Relaxed crystal structures

InGe2Te4 (R-3m), relaxed in rev-vdW-DF2:
{"group": "R-3m", "cell": {"a": 4.15, "c": 40.899}, "sites": [["In", "3a", 0, 0, 0], ["Ge", "6c", 0, 0, 0.2404], ["Te", "6c", 0, 0, 0.1295], ["Te", "6c", 0, 0, 0.3766]]}

Cu4Te3 (R-3m), relaxed in rev-vdW-DF2:
{"group": "R-3m", "cell": {"a": 4.005, "c": 33.134}, "sites": [["Te", "3a", 0, 0, 0], ["Te", "6c", 0, 0, 0.2154], ["Cu", "6c", 0, 0, 0.2918], ["Cu", "6c", 0, 0, 0.0822]]}

Sn3Te4 (R-3m), relaxed in rev-vdW-DF2:
{"group": "R-3m", "cell": {"a": 4.31, "c": 41.972}, "sites": [["Sn", "3a", 0, 0, 0], ["Sn", "6c", 0, 0, 0.2399], ["Te", "6c", 0, 0, 0.1332], ["Te", "6c", 0, 0, 0.3777]]}

Ge2SbTe4 (R-3m), relaxed in rev-vdW-DF2:
{"group": "R-3m", "cell": {"a": 4.152, "c": 41.449}, "sites": [["Sb", "3a", 0, 0, 0], ["Ge", "6c", 0, 0, 0.4301], ["Te", "6c", 0, 0, 0.1328], ["Te", "6c", 0, 0, 0.2873]]}

Ge2Sb2Te3 (R-3m), relaxed in rev-vdW-DF2:
{"group": "R-3m", "cell": {"a": 4.136, "c": 40.349}, "sites": [["Te", "3a", 0, 0, 0], ["Ge", "6c", 0, 0, 0.2878], ["Te", "6c", 0, 0, 0.4191], ["Sb", "6c", 0, 0, 0.1459]]}

Bi2Sn2Te3 (R-3m), relaxed in rev-vdW-DF2:
{"group": "R-3m", "cell": {"a": 4.39, "c": 41.406}, "sites": [["Te", "3a", 0, 0, 0], ["Sn", "6c", 0, 0, 0.2869], ["Te", "6c", 0, 0, 0.421], ["Bi", "6c", 0, 0, 0.1454]]}

SnGe2Te4 (R-3m), relaxed in rev-vdW-DF2:
{"group": "R-3m", "cell": {"a": 4.155, "c": 40.902}, "sites": [["Sn", "3a", 0, 0, 0], ["Ge", "6c", 0, 0, 0.4294], ["Te", "6c", 0, 0, 0.1328], ["Te", "6c", 0, 0, 0.2879]]}

PbGe2Te4 (R-3m), relaxed in rev-vdW-DF2:
{"group": "R-3m", "cell": {"a": 4.169, "c": 40.921}, "sites": [["Pb", "3a", 0, 0, 0], ["Ge", "6c", 0, 0, 0.4308], ["Te", "6c", 0, 0, 0.1351], ["Te", "6c", 0, 0, 0.282]]}

Ge2Sb2Te3 (R-3m), relaxed in r2SCAN+rVV10:
{"group": "R-3m", "cell": {"a": 4.087, "c": 41.089}, "sites": [["Te", "3a", 0, 0, 0], ["Ge", "6c", 0, 0, 0.2888], ["Te", "6c", 0, 0, 0.4165], ["Sb", "6c", 0, 0, 0.1468]]}
